Relaxed surfaces of InBa2YO3 (P4/nmm)

Miller indices refer to the conventional cell with roughly a = 4.4 Å, c = 16.1 Å. A slab's termination, or an adsorbate's site, needn't be the most stable one. Unless it was free, the lattice is the bulk crystal's, which may come from another functional.

A (100) slab with Ba6O4 beyond the crystal's formula (Ba22In8O28Y8), relaxed in r2SCAN:
66
Lattice="4.3941 0 0 0 33.3531 0 0 0 28.9822" pbc="T T F"
O 3.296 3.971 8.405
Ba 1.099 2.903 8.515
O 1.099 28.064 10.029
Y 3.296 5.28 10.128
Ba 3.296 13.913 10.121
Ba 3.296 30.04 10.08
O 1.099 12.709 10.194
Ba 3.296 26.541 10.159
O 1.099 4.822 10.33
Ba 3.296 9.781 10.286
O 3.296 7.449 10.608
In 3.296 0.483 11.486
O 1.099 9.75 11.837
Ba 1.099 19.86 12.044
In 1.099 31.874 12.011
O 3.296 28.327 12.124
Ba 1.099 7.111 12.197
Y 1.099 11.862 12.188
O 3.296 12.17 12.278
O 3.296 21.29 12.292
Y 1.099 28.134 12.318
O 3.296 4.872 12.368
Ba 1.099 3.326 12.451
In 3.296 16.814 12.513
Ba 1.099 23.458 12.501
O 1.099 25.935 12.495
In 1.099 0.156 14.491
O 1.099 5.083 14.491
Y 3.296 5.492 14.491
O 3.296 7.636 14.491
Ba 3.296 10.067 14.491
O 1.099 11.956 14.491
Ba 3.296 13.698 14.491
In 1.099 16.775 14.491
O 1.099 21.18 14.491
Y 3.296 21.509 14.491
O 3.296 23.69 14.491
Ba 3.296 26.289 14.491
O 1.099 28.471 14.491
Ba 3.296 30.284 14.491
Ba 1.099 3.326 16.531
In 3.296 16.814 16.469
Ba 1.099 23.458 16.481
O 1.099 25.935 16.487
O 3.296 4.872 16.614
O 3.296 12.17 16.704
O 3.296 21.29 16.691
Y 1.099 28.134 16.664
Ba 1.099 7.111 16.785
Y 1.099 11.862 16.794
Ba 1.099 19.86 16.938
O 3.296 28.327 16.858
In 1.099 31.874 16.971
O 1.099 9.75 17.145
In 3.296 0.483 17.496
O 3.296 7.449 18.374
O 1.099 4.822 18.652
Ba 3.296 9.781 18.696
O 1.099 12.709 18.788
Ba 3.296 26.541 18.823
Y 3.296 5.28 18.854
Ba 3.296 13.913 18.861
Ba 3.296 30.04 18.902
O 1.099 28.064 18.953
Ba 1.099 2.903 20.468
O 3.296 3.971 20.578

A (100) slab with Ba6Y2O8 beyond the crystal's formula (Ba12In3O17Y5), relaxed in r2SCAN:
37
Lattice="4.3941 0 0 0 16.6765 0 0 0 28.9822" pbc="T T F"
Ba 1.099 3.16 8.056
O 3.296 4.159 8.22
Ba 3.296 13.661 10.049
Y 3.296 5.157 10.141
O 1.099 12.425 10.182
O 1.099 4.616 10.26
Ba 3.296 9.615 10.327
O 3.296 7.265 10.718
O 1.099 9.525 11.921
Y 1.099 11.654 12.205
Ba 1.099 3.071 12.349
O 3.296 4.561 12.346
Ba 1.099 6.937 12.273
O 3.296 11.899 12.289
In 3.296 16.596 12.468
O 1.099 4.73 14.491
Y 3.296 5.164 14.491
O 3.296 7.322 14.491
Ba 3.296 9.836 14.491
O 1.099 11.756 14.491
Ba 3.296 13.478 14.491
In 1.099 16.486 14.491
In 3.296 16.596 16.514
Ba 1.099 3.071 16.633
O 3.296 4.561 16.636
Ba 1.099 6.937 16.709
O 3.296 11.899 16.693
Y 1.099 11.654 16.777
O 1.099 9.525 17.061
O 3.296 7.265 18.264
O 1.099 4.616 18.722
Ba 3.296 9.615 18.656
Y 3.296 5.157 18.841
O 1.099 12.425 18.8
Ba 3.296 13.661 18.933
O 3.296 4.159 20.763
Ba 1.099 3.16 20.926
